Relaxed structures: I4/mmm La2BiO2(101) on P6/mmm Li3N(11-20)

3 cells of La2BiO2(101) on 4 of Li3N(11-20), with [13-1] along [1-102]; the film is strained by +4.9% and +2.7% in the plane and −3.6% along its normal. The learned potential PET-MAD placed the film on the substrate, for up to three pairs of terminations. DFT then relaxed up to 6 Å on each side of the interface, with the rest of the substrate held and the rest of the film rigid, and the same atoms of each slab alone.

The interface (9 Bi, 18 La, 156 Li, 52 N and 18 O atoms), relaxed in r2SCAN+rVV10:
253
Lattice="7.7063 6.2538 0 -7.7063 6.2538 0 0 0 48" pbc="T T F"
Li -3.861 6.25 7.211
Li -0.008 6.25 7.211
Li 3.845 6.25 7.211
Li 7.698 6.25 7.211
Li -1.927 1.849 7.263
Li 1.927 1.849 7.263
Li -1.935 4.396 7.26
Li 1.918 4.396 7.26
Li -1.927 8.102 7.263
Li 1.927 8.102 7.263
Li -1.935 10.65 7.26
Li 1.918 10.65 7.26
N -5.791 6.251 7.496
N -1.938 6.251 7.496
N 1.915 6.251 7.496
N 5.768 6.251 7.496
N -1.932 3.124 8.961
Li -0.006 3.122 8.992
N 1.921 3.124 8.961
Li 3.847 3.122 8.992
N -1.932 9.377 8.961
Li -0.006 9.376 8.992
N 1.921 9.377 8.961
Li 3.847 9.376 8.992
Li -5.78 5.22 9.142
Li -1.927 5.22 9.142
Li 1.926 5.22 9.142
Li 5.78 5.22 9.142
Li -5.798 7.28 9.142
Li -1.945 7.28 9.142
Li 1.908 7.28 9.142
Li 5.761 7.28 9.142
Li -1.922 2.086 10.887
Li 1.931 2.086 10.887
Li -1.935 4.163 10.887
Li 1.918 4.163 10.887
N -5.786 6.253 10.927
Li -3.858 6.25 10.898
N -1.933 6.253 10.927
Li -0.005 6.25 10.898
N 1.921 6.253 10.927
Li 3.849 6.25 10.898
N 5.774 6.253 10.927
Li 7.702 6.25 10.898
Li -1.922 8.339 10.887
Li 1.931 8.339 10.887
Li -1.935 10.416 10.887
Li 1.918 10.416 10.887
Li -3.853 3.127 12.667
N -1.927 3.127 12.667
Li 0 3.127 12.667
N 1.927 3.127 12.667
Li 3.853 3.127 12.667
Li -5.78 5.212 12.667
Li -1.927 5.212 12.667
Li 1.927 5.212 12.667
Li 5.78 5.212 12.667
Li -5.78 7.296 12.667
Li -1.927 7.296 12.667
Li 1.927 7.296 12.667
Li 5.78 7.296 12.667
N -1.927 9.381 12.667
Li 0 9.381 12.667
N 1.927 9.381 12.667
Li 0 0 14.472
Li -1.927 2.085 14.472
Li 1.927 2.085 14.472
Li -1.927 4.169 14.472
Li 1.927 4.169 14.472
N -5.78 6.254 14.472
Li -3.853 6.254 14.472
N -1.927 6.254 14.472
Li 0 6.254 14.472
N 1.927 6.254 14.472
Li 3.853 6.254 14.472
N 5.78 6.254 14.472
Li -1.927 8.338 14.472
Li 1.927 8.338 14.472
Li -1.927 10.423 14.472
Li 1.927 10.423 14.472
Li -3.853 3.127 16.278
N -1.927 3.127 16.278
Li 0 3.127 16.278
N 1.927 3.127 16.278
Li 3.853 3.127 16.278
Li -5.78 5.212 16.278
Li -1.927 5.212 16.278
Li 1.927 5.212 16.278
Li 5.78 5.212 16.278
Li -5.78 7.296 16.278
Li -1.927 7.296 16.278
Li 1.927 7.296 16.278
Li 5.78 7.296 16.278
N -1.927 9.381 16.278
Li 0 9.381 16.278
N 1.927 9.381 16.278
Li 0 0 18.083
Li -1.927 2.085 18.083
Li 1.927 2.085 18.083
Li -1.927 4.169 18.083
Li 1.927 4.169 18.083
N -5.78 6.254 18.083
Li -3.853 6.254 18.083
N -1.927 6.254 18.083
Li 0 6.254 18.083
N 1.927 6.254 18.083
Li 3.853 6.254 18.083
N 5.78 6.254 18.083
Li -1.927 8.338 18.083
Li 1.927 8.338 18.083
Li -1.927 10.423 18.083
Li 1.927 10.423 18.083
Li -3.853 3.127 19.888
N -1.927 3.127 19.888
Li 0 3.127 19.888
N 1.927 3.127 19.888
Li 3.853 3.127 19.888
Li -5.78 5.212 19.888
Li -1.927 5.212 19.888
Li 1.927 5.212 19.888
Li 5.78 5.212 19.888
Li -5.78 7.296 19.888
Li -1.927 7.296 19.888
Li 1.927 7.296 19.888
Li 5.78 7.296 19.888
N -1.927 9.381 19.888
Li 0 9.381 19.888
N 1.927 9.381 19.888
Li 0 0 21.694
Li -1.927 2.085 21.694
Li 1.927 2.085 21.694
Li -1.927 4.169 21.694
Li 1.927 4.169 21.694
N -5.78 6.254 21.694
Li -3.853 6.254 21.694
N -1.927 6.254 21.694
Li 0 6.254 21.694
N 1.927 6.254 21.694
Li 3.853 6.254 21.694
N 5.78 6.254 21.694
Li -1.927 8.338 21.694
Li 1.927 8.338 21.694
Li -1.927 10.423 21.694
Li 1.927 10.423 21.694
Li -3.853 3.127 23.499
N -1.927 3.127 23.499
Li 0 3.127 23.499
N 1.927 3.127 23.499
Li 3.853 3.127 23.499
Li -5.78 5.212 23.499
Li -1.927 5.212 23.499
Li 1.927 5.212 23.499
Li 5.78 5.212 23.499
Li -5.78 7.296 23.499
Li -1.927 7.296 23.499
Li 1.927 7.296 23.499
Li 5.78 7.296 23.499
N -1.927 9.381 23.499
Li 0 9.381 23.499
N 1.927 9.381 23.499
N -1.911 6.246 25.239
N 5.796 6.267 25.238
Li -1.988 8.359 25.24
Li -2.028 10.409 25.249
Li -1.957 2.102 25.276
Li -1.94 4.161 25.281
Li -3.844 6.242 25.304
N 1.939 6.25 25.324
Li -7.683 6.267 25.271
N -5.764 6.252 25.326
Li 0.02 6.253 25.275
Li 3.862 6.254 25.32
Li 1.955 8.342 25.306
Li 1.897 10.429 25.311
Li 1.94 2.056 25.364
Li 1.915 4.191 25.36
Li 5.939 5.217 26.932
Li -1.849 7.298 26.935
Li -0.033 9.341 26.948
Li -1.808 5.189 27.03
Li 5.881 7.325 27.015
Li -5.703 5.158 27.136
Li 1.933 7.314 27.104
N -1.948 9.385 27.06
N 1.855 9.376 27.113
N -1.927 3.134 27.186
N 1.907 3.118 27.209
Li 3.814 3.121 27.228
Li 0.003 3.123 27.279
Li -3.881 3.152 27.259
Li 1.897 5.152 27.282
Li -5.842 7.329 27.272
N 5.885 6.202 28.586
N -1.813 6.33 28.591
Li 3.949 6.222 28.661
Li -3.764 6.276 28.673
Li -1.893 8.28 28.742
Li -1.934 10.51 28.728
Li -1.948 1.878 28.949
N 2.057 6.513 28.949
Li 1.867 8.425 28.917
Li -1.886 4.414 28.991
N -5.691 5.99 28.952
Li 0.06 6.478 29.045
Li 1.433 10.386 28.951
Li 0.027 12.446 29.07
Li 1.89 1.584 29.559
Li 1.838 4.678 29.564
O 1.491 9.379 30.734
Bi 5.552 5.617 30.959
Bi -2.16 6.89 30.959
La -5.152 5.357 31.254
La 2.549 7.107 31.287
Bi -2.408 3.094 31.382
O 1.727 4.859 31.407
O -5.967 7.633 31.402
La 3.082 3.118 32.132
La -0.054 9.373 32.639
La 0 1.128 32.92
La -0.021 5.099 32.926
O 1.003 7.28 33.127
O 1.014 11.456 33.12
O 1.162 3.119 33.506
Bi -3.257 3.105 34.307
Bi 4.548 5.296 34.335
Bi -3.162 7.205 34.344
O 0.408 9.372 35.079
O 0.48 1.01 35.244
O 0.478 5.223 35.244
La -6.128 5.18 35.444
La 1.575 7.306 35.447
La 1.698 3.117 35.717
La -1.419 5.204 36.581
La 6.287 7.289 36.581
La -1.419 9.373 36.581
O -0.292 3.116 37.044
O -0.292 7.285 37.044
O -0.292 11.454 37.044
Bi 3.104 5.202 38.453
Bi -4.602 7.287 38.453
Bi 3.104 9.371 38.453
O -0.891 1.033 38.948
O -0.891 5.202 38.948
O -0.891 9.371 38.948
La 0.23 3.117 39.269
La 0.229 7.287 39.269
La 0.229 11.456 39.269
La -2.591 5.208 40.387
La 5.115 7.292 40.387
La -2.591 9.377 40.387
O -1.585 3.116 40.809
O 6.122 5.201 40.809
O -1.585 7.286 40.809

The strained slab of I4/mmm La2BiO2(101) alone (9 Bi, 18 La and 18 O atoms), relaxed in r2SCAN+rVV10:
45
Lattice="7.7063 6.2538 0 -7.7063 6.2538 0 0 0 23.04" pbc="T T F"
Bi -2.312 3.138 6.821
O 1.682 5.178 6.918
Bi 5.412 5.367 6.856
Bi -2.296 7.106 6.851
O -6.033 7.319 6.915
O 1.589 9.372 6.886
La -5.079 5.201 7.127
La 2.641 7.293 7.134
La 2.761 3.119 7.204
La -0.052 1.058 8.396
La -0.043 5.184 8.4
La -0.134 9.372 8.36
O 1.059 7.295 8.838
O 1.052 11.453 8.835
O 1.126 3.12 8.867
Bi -3.175 3.13 9.669
Bi -3.184 7.196 9.743
Bi 4.521 5.29 9.755
O 0.43 9.373 10.746
O 0.464 1.04 10.777
O 0.466 5.201 10.78
La 1.634 3.12 11.095
La -6.1 5.2 11.053
La 1.609 7.294 11.057
La -1.432 5.207 12.092
La 6.275 7.292 12.092
La -1.432 9.376 12.092
O -0.305 3.119 12.555
O -0.304 7.288 12.555
O -0.305 11.457 12.555
Bi 3.092 5.205 13.963
Bi -4.614 7.289 13.963
Bi 3.092 9.374 13.963
O -0.903 1.036 14.459
O -0.903 5.205 14.459
O -0.903 9.374 14.459
La 0.217 3.12 14.779
La 0.217 7.289 14.779
La 0.217 11.459 14.779
La -2.604 5.21 15.898
La 5.103 7.295 15.898
La -2.604 9.38 15.898
O -1.597 3.119 16.32
O 6.109 5.204 16.32
O -1.597 7.288 16.32

The interface (9 Bi, 18 La, 156 Li, 52 N and 18 O atoms), relaxed in r2SCAN+rVV10:
253
Lattice="7.7063 6.2538 0 -7.7063 6.2538 0 0 0 46.08" pbc="T T F"
Li -3.861 6.25 6.634
Li -0.008 6.25 6.634
Li 3.845 6.25 6.634
Li 7.698 6.25 6.634
Li -1.927 1.849 6.685
Li 1.927 1.849 6.685
Li -1.935 4.396 6.683
Li 1.918 4.396 6.683
Li -1.927 8.102 6.685
Li 1.927 8.102 6.685
Li -1.935 10.65 6.683
Li 1.918 10.65 6.683
N -5.791 6.251 6.919
N -1.938 6.251 6.919
N 1.915 6.251 6.919
N 5.768 6.251 6.919
N -1.932 3.124 8.384
Li -0.006 3.122 8.415
N 1.921 3.124 8.384
Li 3.847 3.122 8.415
N -1.932 9.377 8.384
Li -0.006 9.376 8.415
N 1.921 9.377 8.384
Li 3.847 9.376 8.415
Li -5.78 5.22 8.565
Li -1.927 5.22 8.565
Li 1.926 5.22 8.565
Li 5.78 5.22 8.565
Li -5.798 7.28 8.565
Li -1.945 7.28 8.565
Li 1.908 7.28 8.565
Li 5.761 7.28 8.565
Li -1.922 2.086 10.31
Li 1.931 2.086 10.31
Li -1.935 4.163 10.31
Li 1.918 4.163 10.31
N -5.786 6.253 10.35
Li -3.858 6.25 10.321
N -1.933 6.253 10.35
Li -0.005 6.25 10.321
N 1.921 6.253 10.35
Li 3.849 6.25 10.321
N 5.774 6.253 10.35
Li 7.702 6.25 10.321
Li -1.922 8.339 10.31
Li 1.931 8.339 10.31
Li -1.935 10.416 10.31
Li 1.918 10.416 10.31
Li -3.853 3.127 12.09
N -1.927 3.127 12.09
Li 0 3.127 12.09
N 1.927 3.127 12.09
Li 3.853 3.127 12.09
Li -5.78 5.212 12.09
Li -1.927 5.212 12.09
Li 1.927 5.212 12.09
Li 5.78 5.212 12.09
Li -5.78 7.296 12.09
Li -1.927 7.296 12.09
Li 1.927 7.296 12.09
Li 5.78 7.296 12.09
N -1.927 9.381 12.09
Li 0 9.381 12.09
N 1.927 9.381 12.09
Li 0 0 13.895
Li -1.927 2.085 13.895
Li 1.927 2.085 13.895
Li -1.927 4.169 13.895
Li 1.927 4.169 13.895
N -5.78 6.254 13.895
Li -3.853 6.254 13.895
N -1.927 6.254 13.895
Li 0 6.254 13.895
N 1.927 6.254 13.895
Li 3.853 6.254 13.895
N 5.78 6.254 13.895
Li -1.927 8.338 13.895
Li 1.927 8.338 13.895
Li -1.927 10.423 13.895
Li 1.927 10.423 13.895
Li -3.853 3.127 15.701
N -1.927 3.127 15.701
Li 0 3.127 15.701
N 1.927 3.127 15.701
Li 3.853 3.127 15.701
Li -5.78 5.212 15.701
Li -1.927 5.212 15.701
Li 1.927 5.212 15.701
Li 5.78 5.212 15.701
Li -5.78 7.296 15.701
Li -1.927 7.296 15.701
Li 1.927 7.296 15.701
Li 5.78 7.296 15.701
N -1.927 9.381 15.701
Li 0 9.381 15.701
N 1.927 9.381 15.701
Li 0 0 17.506
Li -1.927 2.085 17.506
Li 1.927 2.085 17.506
Li -1.927 4.169 17.506
Li 1.927 4.169 17.506
N -5.78 6.254 17.506
Li -3.853 6.254 17.506
N -1.927 6.254 17.506
Li 0 6.254 17.506
N 1.927 6.254 17.506
Li 3.853 6.254 17.506
N 5.78 6.254 17.506
Li -1.927 8.338 17.506
Li 1.927 8.338 17.506
Li -1.927 10.423 17.506
Li 1.927 10.423 17.506
Li -3.853 3.127 19.311
N -1.927 3.127 19.311
Li 0 3.127 19.311
N 1.927 3.127 19.311
Li 3.853 3.127 19.311
Li -5.78 5.212 19.311
Li -1.927 5.212 19.311
Li 1.927 5.212 19.311
Li 5.78 5.212 19.311
Li -5.78 7.296 19.311
Li -1.927 7.296 19.311
Li 1.927 7.296 19.311
Li 5.78 7.296 19.311
N -1.927 9.381 19.311
Li 0 9.381 19.311
N 1.927 9.381 19.311
Li 0 0 21.116
Li -1.927 2.085 21.116
Li 1.927 2.085 21.116
Li -1.927 4.169 21.116
Li 1.927 4.169 21.116
N -5.78 6.254 21.116
Li -3.853 6.254 21.116
N -1.927 6.254 21.116
Li 0 6.254 21.116
N 1.927 6.254 21.116
Li 3.853 6.254 21.116
N 5.78 6.254 21.116
Li -1.927 8.338 21.116
Li 1.927 8.338 21.116
Li -1.927 10.423 21.116
Li 1.927 10.423 21.116
Li -3.853 3.127 22.922
N -1.927 3.127 22.922
Li 0 3.127 22.922
N 1.927 3.127 22.922
Li 3.853 3.127 22.922
Li -5.78 5.212 22.922
Li -1.927 5.212 22.922
Li 1.927 5.212 22.922
Li 5.78 5.212 22.922
Li -5.78 7.296 22.922
Li -1.927 7.296 22.922
Li 1.927 7.296 22.922
Li 5.78 7.296 22.922
N -1.927 9.381 22.922
Li 0 9.381 22.922
N 1.927 9.381 22.922
Li 0.003 6.206 24.643
Li -7.692 6.257 24.641
Li -2.06 2.131 24.657
Li 2.015 2.075 24.707
Li -1.808 4.225 24.733
Li -3.853 6.235 24.724
Li 3.847 6.236 24.718
N 5.792 6.218 24.699
N -5.782 6.256 24.712
N -1.925 6.258 24.706
N 1.911 6.254 24.727
Li -1.929 10.413 24.724
Li 2.019 4.194 24.755
Li -1.997 8.285 24.842
Li 1.911 8.348 24.752
Li 1.952 10.448 24.779
Li 0.045 2.934 26.144
N -1.854 3.122 26.38
Li 5.951 7.312 26.395
N 1.927 3.078 26.494
Li -1.52 7.053 26.534
Li -5.75 7.238 26.512
Li 3.872 9.321 26.5
Li -2.355 5.061 26.641
Li 5.989 5.193 26.553
Li 1.693 7.335 26.563
Li -3.872 9.324 26.619
N 1.951 9.391 26.59
Li 1.719 5.124 26.651
Li -5.977 5.16 26.661
N -1.948 9.344 26.822
Li 0.016 9.389 26.895
Li 3.806 6.41 27.511
Li -0.719 4.323 27.872
Li -1.932 2.298 28.118
N 5.636 6.447 28.127
N -1.764 6.004 28.245
N 2.026 6.353 28.23
Li 1.518 2.126 28.261
Li 5.232 4.53 28.436
N -5.86 6.277 28.353
Li -4.055 6.749 28.395
Li -2.135 7.92 28.402
Li 2.389 8.27 28.42
Li -5.312 4.327 28.519
Li -0.089 0.11 28.611
Li 2.546 4.568 28.722
Li 0.185 6.375 28.758
O 3.457 9.286 29.694
O 4.021 4.659 29.997
O -3.499 7.482 30.022
La -2.585 5.149 30.241
La 4.844 6.958 30.246
Bi -0.203 2.937 30.328
La -2.517 9.24 31.057
La -5.527 7.113 31.259
La 2.068 5.013 31.568
La 2.041 9.241 31.559
O -4.545 5.039 31.845
O 3.062 7.144 31.911
O 3.164 2.949 32.065
Bi -0.97 6.875 32.899
Bi -1.052 11.625 32.9
O -5.254 7.138 33.812
O 2.577 9.232 33.813
O 2.468 5.023 33.86
La -4.136 5.146 34.182
La 3.59 7.088 34.228
La -4.08 9.172 34.342
La 0.636 0.889 35.364
La 0.636 5.058 35.364
La 0.636 9.227 35.364
O 1.778 2.957 35.676
O -5.928 5.042 35.676
O 1.778 7.126 35.676
Bi -2.37 2.96 36.816
Bi 5.337 5.044 36.816
Bi -2.37 7.129 36.816
O 1.19 5.048 37.609
O -6.517 7.132 37.609
O 1.19 9.217 37.609
La 2.328 2.961 38.036
La -5.379 5.045 38.036
La 2.328 7.13 38.036
La -0.425 0.884 39.296
La -0.425 5.053 39.296
La -0.425 9.222 39.296
O 0.589 2.959 39.518
O 0.589 7.128 39.518
O 0.589 11.297 39.518
Bi -3.224 2.957 39.689
Bi 4.482 5.041 39.689
Bi -3.224 7.126 39.689

The strained slab of I4/mmm La2BiO2(101) alone (9 Bi, 18 La and 18 O atoms), relaxed in r2SCAN+rVV10:
45
Lattice="7.7063 6.2538 0 -7.7063 6.2538 0 0 0 23.04" pbc="T T F"
O 3.838 4.859 6.743
O -3.864 6.943 6.746
O 3.839 9.027 6.743
La -2.867 4.858 7.166
La 4.833 6.943 7.159
La -2.867 9.028 7.165
La 2.007 4.858 8.281
La -5.695 6.944 8.279
La 2.008 9.029 8.281
O 3.117 2.773 8.595
O -4.588 4.859 8.595
O 3.116 6.943 8.594
Bi -0.876 2.779 9.136
Bi -0.878 6.944 9.142
Bi -0.876 11.106 9.135
O 2.547 4.859 10.49
O -5.161 6.943 10.491
O 2.547 9.027 10.491
La -4.06 4.86 10.989
La 3.645 6.943 10.987
La -4.06 9.027 10.989
La 0.602 0.701 11.978
La 0.602 4.87 11.978
La 0.602 9.039 11.978
O 1.744 2.769 12.29
O -5.962 4.854 12.29
O 1.744 6.938 12.29
Bi -2.404 2.772 13.43
Bi 5.303 4.856 13.43
Bi -2.404 6.941 13.43
O 1.156 4.86 14.224
O -6.551 6.944 14.224
O 1.156 9.029 14.224
La 2.294 2.773 14.65
La -5.413 4.857 14.65
La 2.294 6.942 14.65
La -0.459 0.696 15.911
La -0.459 4.865 15.911
La -0.459 9.034 15.911
O 0.555 2.771 16.133
O 0.555 6.94 16.133
O 0.555 11.109 16.133
Bi -3.258 2.769 16.303
Bi 4.448 4.853 16.303
Bi -3.258 6.938 16.303
